Relaxed structures from a DFT study of these cases:
- an O vacancy with added Cl near the interface of amorphous SiO2 on amorphous InGaZnO4
- an O vacancy near the interface of amorphous SiO2 on amorphous InGaZnO4

They can include metastable forms and reference structures, such as a clean host or a free molecule. Learned potentials proposed many of the starting structures, and made any amorphous part.

A periodic cell (ClGa20In20O149Si35Zn20, charge +1), relaxed in r2SCAN:
245
Lattice="11 0 0 0 11 0 0 0 26.3236" pbc="T T T"
O 6.885 4.52 0.012
O 4.772 10.263 0.007
Si 9.352 10.071 0.096
O 7.661 9.956 0.216
O 9.834 0.53 0.447
O 6.727 1.859 0.429
Zn 8.859 2.097 0.476
Zn 0.456 5.739 0.527
O 1.559 7.432 0.541
O 4.651 3.724 0.591
Ga 6.271 0.113 0.736
O 2.125 2.461 0.704
O 2.139 10.383 0.828
O 9.557 6.005 0.93
In 5.412 5.774 0.976
O 6.623 7.467 1.142
O 10.058 9.014 1.136
In 8.645 7.577 1.773
Zn 2.965 3.831 1.936
Ga 0.905 8.674 1.905
O 9.059 3.215 2.043
In 1.848 0.959 2.181
O 1.026 4.674 2.162
O 5.977 10.729 2.496
O 4.2 5.385 2.681
Ga 10.662 3.54 2.824
Zn 4.557 9.33 2.773
O 2.693 8.405 2.878
O 5.913 2.754 3.15
O 10.927 7.446 3.102
O 0.687 10.201 3.134
Zn 7.779 2.465 3.191
O 0.418 1.965 3.37
O 3.075 2.491 3.422
O 3.443 10.882 3.383
O 8.139 8.584 3.506
O 6.921 5.511 3.66
Ga 5.44 4.421 3.752
Zn 0.747 5.843 3.805
Zn 3.592 6.941 3.828
Zn 7.421 10.314 3.798
In 4.971 1.136 4.034
O 8.499 0.908 4.123
Ga 2.176 9.796 4.186
O 10.285 4.482 4.445
O 5.076 8.196 4.393
Zn 6.782 7.351 4.463
In 10.55 0.507 4.643
In 9.826 8.065 4.778
O 2.265 6.091 4.986
Ga 2.419 2.11 5.119
In 8.319 4.951 5.23
O 6.235 10.898 5.293
O 1.618 0.465 5.421
O 4.649 4.566 5.418
O 7.14 3.253 5.555
O 8.296 6.944 5.63
O 2.423 8.926 5.736
O 10.224 9.773 5.779
O 4.121 1.802 5.885
In 7.838 1.389 6.22
O 1.708 3.462 6.232
O 0.007 6.951 6.223
Zn 5.396 9.275 6.177
O 9.991 1.791 6.28
Zn 10.722 3.585 6.268
Ga 3.005 4.852 6.257
Ga 1.769 7.416 6.519
Ga 5.545 3.524 6.717
O 9.292 4.724 7.206
In 1.947 10.371 7.281
O 3.049 6.333 7.424
O 6.158 7.862 7.358
Ga 4.428 0.941 7.633
O 6.026 1.874 7.578
O 4.223 10.103 7.556
O 6.353 4.9 7.744
Ga 10.06 6.368 7.711
Zn 10.021 9.382 7.684
O 3.82 3.824 7.822
Cl 7.89 10.471 7.779
Zn 4.972 6.494 7.932
O 2.659 1.157 8.22
O 1.429 8.459 8.182
Zn 10.226 1.482 8.297
O 8.402 2.278 8.419
Ga 2.254 2.921 8.437
O 0.173 10.785 8.392
O 9.094 7.762 8.458
Ga 7.861 4.086 8.583
O 0.432 3.027 8.793
O 0.477 5.813 8.794
Ga 7.253 7.804 8.829
Ga 6.777 1.541 9.386
In 2.215 6.909 9.472
O 4.244 7.67 9.525
O 5.008 0.744 9.674
Zn 4.775 4.03 9.714
Ga 10.759 4.408 9.831
In 4.743 9.646 9.755
O 6.575 3.367 9.941
O 8.957 4.937 9.873
O 6.828 9.16 9.979
Zn 0.892 9.699 10.052
O 3.061 3.025 10.193
O 6.57 6.49 10.274
O 3.652 5.513 10.526
O 2.809 10.149 10.746
O 7.658 0.863 10.866
O 10.334 10.521 10.889
In 3.136 1.149 10.998
O 1.359 8.028 11.086
In 8.378 9.903 11.098
Ga 8.048 5.899 11.244
Ga 4.892 6.808 11.205
O 9.819 2.685 11.433
O 0.616 4.985 11.37
Zn 2.466 4.291 11.536
O 9.075 7.325 11.73
In 7.754 2.735 11.849
Ga 10.615 1.049 11.912
O 1.311 1.731 12.022
O 4.787 8.545 12.036
O 5.719 2.565 12.378
In 0.168 6.951 12.403
O 7.559 4.723 12.547
Zn 10.696 3.901 12.724
In 2.735 8.973 12.746
O 4.616 5.787 13.031
O 7.658 9.561 13.002
O 3.626 1.12 13.056
O 9.941 0.14 13.441
O 2.225 6.915 13.385
Si 5.122 1.569 13.545
O 2.521 4.22 13.461
Ga 5.791 9.223 13.536
Zn 8.564 7.925 13.596
O 5.95 0.177 13.671
O 10.249 5.55 13.682
O 10.46 8.465 13.727
O 1.403 10.245 13.727
In 5.928 4.263 13.902
Si 3.18 5.686 13.88
Zn 7.906 0.264 14.008
In 1.977 2.087 14.044
O 8.25 2.182 14.043
O 10.899 2.716 14.204
Si 10.875 9.97 14.15
O 6.632 7.722 14.349
O 4.107 9.238 14.511
O 5.067 2.564 14.793
Si 9.494 2.619 15.025
Si 9.78 5.524 15.23
O 8.667 6.716 15.421
O 6.415 5.293 15.546
O 3.499 5.681 15.468
O 9.128 4.096 15.586
Si 7.003 6.752 15.607
O 10.434 10.115 15.721
O 2.111 2.084 16.023
O 0.07 5.778 16.143
Si 4.071 9.722 16.079
O 9.729 1.616 16.265
O 5.417 10.599 16.271
O 7.925 10.824 16.397
O 2.769 10.576 16.471
Si 9.538 0.064 16.666
Si 3.629 5.143 17.004
O 6.639 7.461 17.006
O 4.426 3.763 17.075
O 4.206 8.498 17.111
Si 6.539 0.206 17.234
Si 2.486 1.035 17.16
O 6.333 1.801 17.389
O 2.123 4.979 17.598
Si 0.616 5.556 17.637
Si 4.988 2.547 17.949
Si 5.265 7.537 17.868
O 3.811 1.436 18.024
O 4.479 6.139 17.962
O 1.279 0.918 18.23
O 9.908 10.791 18.201
O 0.615 7.031 18.305
O 10.617 4.583 18.468
O 6.528 10.538 18.708
Si 10.924 0.732 19.064
O 10.09 2.102 19.273
O 5.762 8.097 19.314
O 5.391 3.102 19.425
O 2.65 8.139 19.618
Si 10.351 3.615 19.738
Si 1.208 7.408 19.744
Si 5.912 9.62 19.889
O 4.392 9.996 20.33
O 3.134 3.985 20.414
O 0.268 0.061 20.483
O 0.214 8.421 20.517
O 1.409 6.053 20.59
O 0.661 3.55 20.667
Si 4.715 3.853 20.669
O 9.114 4.154 20.665
O 5.245 5.376 20.87
Si 3.374 8.868 20.878
Si 1.803 4.578 21.086
O 6.774 9.773 21.239
Si 0.643 9.755 21.343
O 2.221 9.643 21.708
O 4.079 7.699 21.773
O 4.965 3.021 22.035
Si 5.019 6.418 22.084
Si 8.829 3.976 22.247
O 6.495 6.95 22.428
O 7.542 3.049 22.512
O 1.951 4.679 22.687
O 10.863 9.819 22.736
O 6.096 0.83 22.85
O 8.915 8.041 22.84
Si 6.786 10.367 22.766
O 10.175 3.413 22.944
Si 6.121 2.428 22.988
O 8.56 5.407 23.034
O 8.366 10.618 23.087
Si 7.869 6.885 23.226
O 4.381 5.572 23.347
Si 9.456 9.477 23.399
O 6.131 9.365 23.831
Si 2.94 5.024 23.9
O 5.8 2.858 24.527
Si 10.578 3.4 24.514
O 0.741 2.309 24.769
O 2.986 3.651 24.787
O 2.355 6.287 24.752
O 7.59 6.918 24.837
O 9.701 9.415 24.986
O 2.981 0.874 25.118
O 10.906 4.876 25.14
O 2.829 9.033 25.082
O 9.122 3.124 25.231
Si 2.24 2.324 25.405
In 8.698 5.215 25.584
In 6.164 8.43 25.62
Si 2.756 7.524 25.723
Si 3.159 10.43 25.886
Si 5.952 3.185 26.102
O 4.309 7.236 26.198

A periodic cell (ClGa20In20O149Si35Zn20, charge +2, net moment 1 μB), relaxed in r2SCAN:
245
Lattice="11 0 0 0 11 0 0 0 26.3236" pbc="T T T"
O 6.907 4.54 -0.001
Si 9.375 10.08 0.073
O 4.754 10.27 0.111
O 7.679 9.971 0.181
O 9.854 0.535 0.447
O 6.765 1.886 0.423
Zn 8.906 2.111 0.442
Zn 0.482 5.776 0.532
O 1.589 7.453 0.522
O 4.679 3.733 0.594
Ga 6.309 0.14 0.717
O 2.151 2.485 0.72
O 2.097 10.387 0.825
In 5.443 5.792 0.949
O 9.58 6.028 0.956
O 6.647 7.492 1.149
O 10.069 9.03 1.129
In 8.659 7.597 1.806
Zn 3.034 3.86 1.936
Ga 0.946 8.733 1.859
O 9.145 3.239 2.007
In 1.884 0.992 2.183
O 1.101 4.722 2.162
O 6.055 10.813 2.495
Zn 4.608 9.403 2.646
O 4.299 5.411 2.687
Ga 10.736 3.59 2.805
O 2.741 8.461 2.829
Zn 7.862 2.458 3.114
O 10.992 7.494 3.075
O 6.023 2.836 3.188
O 0.729 10.244 3.156
O 3.502 10.938 3.344
O 0.493 2.024 3.388
O 3.17 2.54 3.435
O 8.183 8.608 3.564
Zn 3.685 7.001 3.74
Ga 5.541 4.5 3.796
O 7.002 5.624 3.754
Zn 0.83 5.905 3.802
Zn 7.456 10.35 3.807
In 5.018 1.218 4.011
O 8.563 0.944 4.128
Ga 2.253 9.828 4.143
O 5.142 8.281 4.276
O 10.35 4.53 4.426
Zn 6.842 7.428 4.639
In 10.627 0.567 4.657
In 9.923 8.148 4.746
O 2.389 6.166 4.939
Ga 2.502 2.193 5.131
In 8.408 4.99 5.226
O 6.273 10.98 5.294
O 1.701 0.548 5.439
O 4.738 4.632 5.456
O 7.183 3.348 5.645
O 8.465 6.991 5.742
O 2.605 9.02 5.714
O 10.345 9.827 5.793
O 4.199 1.866 5.92
Zn 5.185 9.368 5.984
O 0.152 6.98 6.101
In 7.873 1.463 6.181
O 1.792 3.558 6.206
Zn 10.819 3.626 6.229
O 10.037 1.849 6.285
Ga 3.089 4.944 6.261
Ga 1.897 7.49 6.429
Ga 5.587 3.586 6.78
O 6.145 7.894 7.01
O 9.378 4.731 7.204
In 2.074 10.487 7.276
O 3.125 6.439 7.404
Ga 10.108 6.428 7.53
O 6.113 1.912 7.626
O 4.278 10.155 7.551
Ga 4.525 0.987 7.656
Zn 10.424 9.385 7.688
Cl 8.063 10.538 7.79
O 3.893 3.947 7.868
O 6.399 4.929 7.876
Zn 5.113 6.578 8.031
Ga 7.497 8.28 8.131
O 1.423 8.557 8.088
O 2.786 1.254 8.316
Zn 10.341 1.585 8.291
O 9.274 7.892 8.309
O 0.339 10.931 8.445
O 8.484 2.272 8.461
Ga 2.389 3.036 8.527
Ga 7.915 4.064 8.617
O 0.463 5.946 8.737
O 0.549 3.135 8.814
Ga 6.86 1.484 9.419
In 2.213 6.99 9.409
O 4.287 7.661 9.503
O 5.103 0.667 9.697
Ga 10.764 4.548 9.735
Zn 4.944 4.26 9.846
O 6.89 8.85 9.782
In 4.83 9.596 9.773
O 8.938 4.98 9.883
O 6.65 3.26 10.04
Zn 0.94 9.755 10.084
O 3.227 3.083 10.278
O 3.404 5.625 10.582
O 6.187 5.953 10.604
O 2.853 10.117 10.727
O 10.267 10.387 10.834
O 7.65 0.701 10.922
In 3.132 1.132 10.877
In 8.35 9.635 11.048
O 1.337 8.049 11.083
Ga 7.908 5.859 11.231
Ga 4.723 6.768 11.323
O 9.795 2.595 11.407
O 0.527 4.983 11.354
Zn 2.38 4.286 11.543
O 8.93 7.321 11.701
Ga 10.547 0.944 11.807
O 1.27 1.593 11.906
In 7.781 2.64 11.869
O 4.754 8.53 12.057
In 0.131 6.926 12.361
O 5.72 2.605 12.529
O 7.715 4.636 12.617
Zn 10.572 3.886 12.675
In 2.688 8.952 12.753
O 3.598 1.099 12.991
O 7.575 9.482 12.979
O 4.518 5.739 13.086
O 9.912 0.091 13.389
O 2.164 6.882 13.402
Si 5.059 1.473 13.538
O 2.413 4.167 13.471
Zn 8.524 7.866 13.623
Ga 5.745 9.149 13.585
O 5.909 0.134 13.718
O 10.239 5.545 13.676
O 10.417 8.435 13.675
O 1.367 10.234 13.746
In 6.01 4.409 13.83
Zn 7.907 0.189 13.915
In 1.843 1.969 13.933
Si 3.07 5.62 13.919
O 8.199 2.105 14.042
Si 10.829 9.932 14.129
O 10.841 2.68 14.157
O 6.599 7.665 14.413
O 4.059 9.195 14.532
O 5.077 2.632 14.697
Si 9.45 2.566 15.003
Si 9.779 5.477 15.224
O 8.661 6.669 15.44
O 9.095 4.051 15.545
O 3.424 5.629 15.496
O 6.396 5.248 15.589
Si 7.006 6.706 15.674
O 10.359 10.062 15.688
O 2.324 1.954 15.859
O 0.07 5.695 16.142
Si 4.033 9.634 16.119
O 9.699 1.565 16.237
O 5.361 10.545 16.291
O 7.881 10.768 16.417
O 2.724 10.454 16.561
Si 9.492 0.016 16.658
O 4.41 3.68 17.013
Si 3.6 5.069 17.016
Si 2.485 0.978 17.114
O 6.654 7.381 17.085
O 4.213 8.386 17.106
Si 6.499 0.144 17.249
O 6.278 1.744 17.371
O 2.105 4.886 17.628
Si 0.604 5.492 17.646
Si 5.254 7.45 17.915
O 3.765 1.394 18.039
Si 4.949 2.497 17.961
O 4.476 6.041 17.98
O 1.188 1.018 18.069
O 9.898 10.76 18.184
O 0.616 6.977 18.289
O 10.591 4.533 18.469
O 6.487 10.487 18.723
Si 10.919 0.73 19.01
O 10.053 2.066 19.294
O 5.356 3.095 19.409
O 5.726 8.045 19.351
O 2.631 8.077 19.628
Si 1.174 7.373 19.74
Si 10.342 3.579 19.753
Si 5.874 9.577 19.915
O 4.351 9.954 20.334
O 0.389 0.044 20.38
O 3.138 4.03 20.42
O 0.18 8.413 20.476
O 1.33 6.027 20.611
O 0.673 3.506 20.655
Si 4.715 3.861 20.669
O 9.117 4.14 20.677
O 5.291 5.367 20.868
Si 3.347 8.815 20.889
Si 1.784 4.563 21.096
Si 0.634 9.745 21.296
O 6.734 9.752 21.262
O 2.19 9.57 21.726
O 4.071 7.659 21.781
O 4.971 3.019 22.024
Si 5.037 6.399 22.088
Si 8.837 3.972 22.26
O 6.498 6.959 22.449
O 7.554 3.037 22.524
O 1.947 4.66 22.697
O 10.804 9.888 22.651
O 6.068 0.833 22.848
O 8.922 8.047 22.834
Si 6.741 10.364 22.783
O 10.198 3.427 22.945
Si 6.122 2.43 22.986
O 8.566 5.406 23.037
O 8.314 10.608 23.121
Si 7.885 6.886 23.226
O 4.398 5.54 23.338
Si 9.445 9.495 23.381
Si 2.95 5.021 23.895
O 6.057 9.386 23.854
O 5.803 2.865 24.525
Si 10.602 3.426 24.514
O 2.38 6.304 24.728
O 0.755 2.327 24.79
O 3.001 3.663 24.801
O 7.62 6.934 24.841
O 9.748 9.439 24.961
O 2.999 0.885 25.148
O 10.928 4.9 25.15
O 2.858 9.052 25.084
O 9.138 3.156 25.218
Si 2.256 2.339 25.42
In 8.731 5.243 25.601
In 6.194 8.432 25.619
Si 2.782 7.535 25.703
Si 3.159 10.437 25.909
Si 5.976 3.202 26.093
O 4.336 7.244 26.182

A periodic cell (ClGa20In20O149Si35Zn20, charge +3), relaxed in r2SCAN:
245
Lattice="11 0 0 0 11 0 0 0 26.3236" pbc="T T T"
O 6.908 4.537 -0.001
Si 9.348 10.069 0.082
O 4.741 10.264 0.123
O 7.657 9.966 0.182
O 6.767 1.887 0.429
O 9.826 0.527 0.468
Zn 8.902 2.117 0.456
Zn 0.471 5.78 0.533
O 1.574 7.456 0.518
O 4.679 3.73 0.595
Ga 6.297 0.143 0.716
O 2.156 2.486 0.723
O 2.082 10.382 0.826
In 5.428 5.791 0.929
O 9.562 6.023 0.953
O 10.041 9.027 1.147
O 6.623 7.497 1.153
In 8.626 7.584 1.814
Zn 3.042 3.856 1.936
Ga 0.946 8.734 1.852
O 9.148 3.236 2.022
In 1.894 0.992 2.183
O 1.103 4.724 2.158
O 6.061 10.816 2.498
Zn 4.619 9.397 2.634
O 4.311 5.409 2.686
Ga 10.748 3.592 2.811
O 2.753 8.454 2.824
Zn 7.864 2.459 3.133
O 0.005 7.489 3.071
O 6.029 2.842 3.187
O 0.735 10.234 3.163
O 3.51 10.933 3.34
O 0.487 2.015 3.374
O 3.17 2.535 3.438
O 8.181 8.594 3.587
Zn 3.704 6.998 3.735
Ga 5.557 4.51 3.796
O 7.016 5.639 3.787
Zn 0.852 5.907 3.798
Zn 7.461 10.341 3.803
In 5.024 1.218 4.005
O 8.573 0.936 4.129
Ga 2.267 9.814 4.133
O 5.155 8.282 4.276
O 10.367 4.529 4.434
In 10.642 0.562 4.653
Zn 6.85 7.429 4.7
In 9.944 8.151 4.737
O 2.407 6.167 4.94
Ga 2.522 2.192 5.143
In 8.425 4.985 5.24
O 6.284 10.978 5.289
O 1.705 0.554 5.447
O 4.75 4.622 5.456
O 7.205 3.335 5.634
O 2.621 9.026 5.715
O 8.508 6.986 5.771
O 10.342 9.832 5.794
O 4.216 1.855 5.921
Zn 5.181 9.369 5.976
O 0.175 7.002 6.104
In 7.876 1.448 6.175
O 1.812 3.558 6.216
Zn 10.843 3.63 6.231
O 10.048 1.848 6.29
Ga 3.108 4.944 6.266
Ga 1.922 7.491 6.424
Ga 5.609 3.587 6.78
O 6.164 7.882 6.983
O 9.407 4.729 7.213
In 2.097 10.495 7.275
O 3.137 6.441 7.406
Ga 10.112 6.444 7.515
O 6.136 1.906 7.619
O 4.298 10.149 7.551
Ga 4.547 0.981 7.658
Zn 10.439 9.39 7.679
O 6.442 4.943 7.84
Cl 8.074 10.538 7.792
O 3.922 3.949 7.879
Zn 5.14 6.562 8.039
Ga 7.512 8.274 8.112
O 1.439 8.583 8.102
O 2.807 1.252 8.318
Zn 10.359 1.598 8.284
O 9.291 7.904 8.318
O 8.517 2.273 8.456
Ga 2.415 3.034 8.534
O 0.344 10.945 8.456
Ga 7.936 4.069 8.611
O 0.47 5.966 8.731
O 0.571 3.143 8.818
Ga 6.882 1.469 9.407
In 2.227 6.992 9.405
O 4.304 7.641 9.5
O 5.133 0.651 9.695
Ga 10.771 4.567 9.715
O 6.906 8.827 9.769
In 4.845 9.577 9.778
Zn 4.964 4.233 9.884
O 8.945 4.975 9.896
O 6.691 3.254 9.999
Zn 0.966 9.748 10.066
O 3.251 3.081 10.287
O 3.381 5.63 10.598
O 6.169 5.914 10.6
O 2.862 10.119 10.719
O 10.305 10.372 10.839
O 7.705 0.671 10.893
In 3.182 1.132 10.914
In 8.39 9.578 11.029
O 1.33 8.052 11.078
Ga 7.888 5.825 11.252
O 9.793 2.565 11.418
O 0.512 4.97 11.356
Ga 4.72 6.739 11.354
Zn 2.368 4.277 11.538
O 8.907 7.306 11.706
Ga 10.584 0.931 11.827
O 1.293 1.609 11.917
In 7.768 2.631 11.868
O 4.756 8.521 12.048
O 5.728 2.521 12.414
In 0.139 6.919 12.368
O 7.684 4.613 12.641
Zn 10.555 3.875 12.665
In 2.692 8.954 12.749
O 3.606 1.071 13.015
O 7.588 9.476 12.964
O 4.522 5.711 13.094
O 9.891 0.066 13.378
O 2.168 6.882 13.387
Si 5.081 1.502 13.543
O 2.401 4.174 13.47
Zn 8.503 7.853 13.629
Ga 5.732 9.169 13.573
O 5.926 0.126 13.69
O 10.242 5.526 13.67
O 10.39 8.416 13.675
O 1.342 10.209 13.724
Zn 7.9 0.19 13.891
In 1.897 2.022 13.947
In 5.95 4.266 13.862
Si 3.073 5.623 13.921
O 8.199 2.092 14.053
O 10.837 2.665 14.13
Si 10.814 9.912 14.132
O 6.59 7.669 14.375
O 4.056 9.204 14.524
O 5.027 2.569 14.744
Si 9.459 2.556 15.005
Si 9.766 5.471 15.22
O 8.632 6.656 15.403
O 9.098 4.04 15.544
O 3.398 5.643 15.5
O 6.366 5.243 15.554
Si 6.973 6.696 15.642
O 10.347 10.049 15.687
O 2.174 2.014 15.921
O 0.039 5.724 16.148
Si 4.031 9.673 16.106
O 9.73 1.558 16.233
O 5.367 10.568 16.274
O 7.881 10.789 16.407
O 2.72 10.512 16.503
Si 9.491 0.015 16.66
Si 3.57 5.098 17.029
O 6.614 7.388 17.041
Si 2.459 1.002 17.131
O 4.405 3.73 17.052
O 4.191 8.439 17.113
Si 6.499 0.172 17.239
O 6.286 1.77 17.373
O 2.074 4.905 17.63
Si 0.576 5.517 17.654
Si 5.232 7.484 17.902
O 3.764 1.422 18.007
Si 4.956 2.523 17.955
O 4.432 6.091 17.982
O 1.204 0.982 18.137
O 9.892 10.761 18.187
O 0.598 6.998 18.3
O 10.56 4.555 18.47
O 6.487 10.509 18.711
Si 10.893 0.73 19.036
O 10.04 2.08 19.281
O 5.734 8.067 19.331
O 5.357 3.088 19.419
O 2.623 8.103 19.625
Si 1.173 7.386 19.747
Si 10.322 3.593 19.75
Si 5.878 9.596 19.902
O 4.356 9.973 20.323
O 0.325 0.054 20.422
O 3.124 4.006 20.417
O 0.181 8.416 20.499
O 1.35 6.034 20.605
O 0.652 3.521 20.651
Si 4.703 3.86 20.669
O 9.1 4.147 20.683
O 5.259 5.375 20.857
Si 3.346 8.841 20.882
Si 1.778 4.563 21.09
Si 0.627 9.75 21.317
O 6.739 9.76 21.251
O 2.193 9.606 21.718
O 4.07 7.683 21.774
O 4.965 3.032 22.032
Si 5.021 6.411 22.076
Si 8.827 3.973 22.266
O 6.492 6.955 22.435
O 7.549 3.038 22.537
O 1.938 4.655 22.693
O 10.816 9.87 22.688
O 6.066 0.835 22.84
O 8.915 8.043 22.841
Si 6.742 10.368 22.772
Si 6.115 2.43 22.986
O 10.189 3.426 22.95
O 8.557 5.404 23.06
O 8.316 10.607 23.12
Si 7.869 6.888 23.225
O 4.384 5.558 23.334
Si 9.441 9.488 23.389
O 6.057 9.389 23.845
Si 2.942 5.024 23.887
O 5.797 2.854 24.53
Si 10.604 3.422 24.513
O 2.36 6.299 24.729
O 0.758 2.33 24.796
O 3.001 3.667 24.801
O 7.596 6.94 24.841
O 9.729 9.434 24.975
O 10.915 4.904 25.149
O 2.847 9.052 25.081
O 2.997 0.884 25.155
O 9.148 3.152 25.237
Si 2.262 2.343 25.421
In 8.719 5.25 25.578
In 6.173 8.434 25.612
Si 2.767 7.533 25.694
Si 3.148 10.434 25.909
Si 5.976 3.199 26.092
O 4.322 7.243 26.172

A periodic cell (ClGa20In20O149Si35Zn20, net moment 1 μB), relaxed in r2SCAN:
245
Lattice="11 0 0 0 11 0 0 0 26.3236" pbc="T T T"
O 4.769 10.304 0.042
Si 9.345 10.061 0.079
O 7.653 9.984 0.169
O 9.838 0.531 0.357
O 6.76 1.898 0.401
Zn 8.898 2.112 0.463
Zn 0.477 5.783 0.545
O 1.565 7.479 0.508
O 4.663 3.741 0.572
Ga 6.297 0.159 0.717
O 2.152 2.505 0.705
O 2.125 10.431 0.807
In 5.428 5.806 0.957
O 9.579 6.04 0.957
O 6.658 7.489 1.139
O 10.029 9.043 1.167
Zn 3.024 3.872 1.95
In 8.653 7.572 1.877
Ga 0.924 8.714 1.897
O 9.121 3.246 2.012
In 1.906 1.004 2.184
O 1.094 4.731 2.158
O 6.059 10.807 2.485
O 4.292 5.405 2.685
Zn 4.623 9.388 2.679
Ga 10.724 3.592 2.799
O 2.714 8.454 2.829
O 6.011 2.849 3.148
O 10.958 7.476 3.083
O 0.733 10.24 3.143
Zn 7.862 2.474 3.175
O 0.462 2.007 3.337
O 3.518 10.928 3.333
O 3.152 2.527 3.421
O 8.168 8.591 3.625
Zn 3.678 6.998 3.742
Ga 5.557 4.508 3.797
O 7.007 5.652 3.782
Zn 0.818 5.897 3.837
Zn 7.447 10.342 3.826
In 5.032 1.222 4.009
O 8.568 0.929 4.137
Ga 2.256 9.838 4.146
O 5.133 8.266 4.271
O 10.35 4.527 4.42
In 10.637 0.559 4.648
Zn 6.827 7.425 4.745
In 9.927 8.147 4.785
O 2.397 6.161 4.94
Ga 2.522 2.193 5.141
In 8.412 4.99 5.254
O 6.255 10.965 5.286
O 1.72 0.542 5.41
O 4.739 4.619 5.449
O 7.188 3.325 5.588
O 2.627 9.017 5.709
O 8.492 6.986 5.815
O 10.431 9.816 5.81
O 4.215 1.867 5.909
Zn 5.158 9.367 5.979
O 0.175 6.957 6.101
In 7.909 1.472 6.201
O 1.801 3.564 6.183
Zn 10.84 3.624 6.226
O 10.082 1.84 6.275
Ga 3.099 4.939 6.272
Ga 1.915 7.491 6.437
Ga 5.598 3.58 6.776
O 6.141 7.866 6.963
O 9.412 4.713 7.21
In 2.07 10.488 7.269
O 3.137 6.432 7.408
Ga 10.123 6.422 7.535
O 6.124 1.895 7.599
O 4.277 10.143 7.556
Ga 4.53 0.977 7.659
Zn 10.444 9.372 7.717
Cl 8.078 10.49 7.727
O 6.465 4.945 7.792
O 3.914 3.943 7.879
Zn 5.137 6.542 8.045
Ga 7.508 8.228 8.092
O 1.442 8.551 8.086
O 2.786 1.258 8.27
Zn 10.368 1.586 8.295
O 9.294 7.88 8.336
O 8.501 2.252 8.402
O 0.349 10.926 8.463
Ga 2.419 3.024 8.565
Ga 7.932 4.054 8.605
O 0.478 5.945 8.748
O 0.574 3.131 8.833
Ga 6.868 1.472 9.384
In 2.233 6.984 9.421
O 4.306 7.635 9.505
O 5.106 0.664 9.674
Ga 10.776 4.547 9.738
O 6.899 8.821 9.737
In 4.841 9.579 9.764
Zn 4.96 4.215 9.941
O 8.949 4.954 9.89
O 6.688 3.265 9.964
Zn 0.98 9.777 10.107
O 3.249 3.066 10.307
O 3.397 5.615 10.622
O 6.185 5.912 10.604
O 7.687 0.666 10.839
O 2.884 10.13 10.756
O 10.313 10.378 10.879
In 3.223 1.137 10.999
In 8.379 9.625 10.975
O 1.347 8.045 11.088
Ga 7.901 5.797 11.262
O 9.769 2.554 11.424
O 0.52 4.963 11.372
Ga 4.737 6.735 11.36
Zn 2.364 4.267 11.564
O 8.94 7.263 11.699
Ga 10.589 0.943 11.849
In 7.732 2.598 11.848
O 1.305 1.617 11.955
O 4.769 8.512 12.054
O 5.699 2.488 12.364
In 0.132 6.916 12.361
O 7.682 4.581 12.644
Zn 10.508 3.873 12.665
In 2.705 8.94 12.753
O 7.597 9.479 12.9
O 3.607 1.091 13.094
O 4.55 5.715 13.12
O 9.933 0.083 13.424
O 2.18 6.876 13.401
O 2.435 4.175 13.499
Si 5.11 1.529 13.57
Zn 8.51 7.864 13.582
Ga 5.765 9.191 13.552
O 5.936 0.129 13.687
O 10.231 5.531 13.682
O 10.4 8.411 13.69
Zn 7.917 0.188 13.833
O 1.371 10.175 13.761
In 5.967 4.223 13.901
Si 3.099 5.629 13.93
In 1.899 2.044 13.993
O 8.211 2.091 14.056
Si 10.835 9.902 14.144
O 10.847 2.686 14.152
O 6.627 7.725 14.41
O 4.082 9.202 14.527
O 5.107 2.539 14.803
Si 9.467 2.552 15.005
Si 9.758 5.468 15.224
O 8.646 6.654 15.448
O 3.396 5.668 15.521
O 9.103 4.034 15.568
O 6.358 5.28 15.562
Si 6.988 6.718 15.645
O 10.37 10.032 15.71
O 2.1 2.025 15.976
O 0.05 5.713 16.145
Si 4.051 9.686 16.092
O 9.735 1.554 16.244
O 5.383 10.581 16.287
O 2.74 10.522 16.5
O 7.9 10.774 16.453
Si 9.509 0.009 16.662
Si 3.584 5.12 17.038
Si 2.467 1.006 17.138
O 4.39 3.744 17.076
O 6.636 7.406 17.06
O 4.205 8.46 17.119
Si 6.514 0.184 17.244
O 6.314 1.782 17.392
Si 0.581 5.524 17.645
O 2.088 4.943 17.661
Si 4.964 2.525 17.938
Si 5.248 7.502 17.895
O 3.789 1.414 18.005
O 4.445 6.112 17.996
O 1.266 0.924 18.219
O 9.919 10.753 18.194
O 0.571 7.01 18.296
O 10.574 4.559 18.474
O 6.481 10.53 18.726
Si 10.918 0.71 19.05
O 10.074 2.072 19.276
O 5.732 8.082 19.34
O 5.366 3.082 19.415
O 2.608 8.131 19.606
Si 10.337 3.585 19.741
Si 1.169 7.395 19.731
Si 5.877 9.61 19.904
O 4.355 9.981 20.34
O 3.13 3.993 20.428
O 0.273 0.043 20.47
O 0.177 8.405 20.512
O 1.375 6.041 20.578
O 0.658 3.532 20.657
Si 4.713 3.846 20.662
O 9.103 4.123 20.666
O 5.262 5.363 20.852
Si 3.341 8.844 20.871
Si 1.788 4.574 21.084
O 6.744 9.777 21.25
Si 0.616 9.737 21.339
O 4.053 7.668 21.748
O 2.189 9.603 21.716
O 4.977 3.013 22.023
Si 5.018 6.408 22.062
Si 8.829 3.965 22.252
O 6.484 6.961 22.408
O 7.558 3.016 22.516
O 1.935 4.696 22.684
O 10.834 9.822 22.728
O 8.904 8.03 22.813
Si 6.76 10.36 22.78
O 6.081 0.827 22.87
O 10.189 3.436 22.945
Si 6.124 2.427 22.991
O 8.54 5.402 23.003
O 8.339 10.596 23.114
Si 7.858 6.876 23.208
O 4.384 5.561 23.319
Si 9.438 9.455 23.404
O 6.086 9.358 23.83
Si 2.936 5.053 23.887
O 5.801 2.886 24.515
Si 10.592 3.445 24.518
O 2.374 6.341 24.712
O 0.753 2.352 24.778
O 2.99 3.691 24.782
O 7.589 6.918 24.817
O 9.696 9.355 24.986
O 2.997 0.916 25.11
O 10.922 4.924 25.137
O 2.85 9.079 25.069
O 9.137 3.171 25.231
Si 2.254 2.364 25.411
In 8.719 5.258 25.617
In 6.193 8.447 25.63
Si 2.769 7.566 25.702
Si 3.166 10.471 25.886
Si 5.968 3.215 26.09
O 4.32 7.268 26.183
O 6.895 4.553 26.32
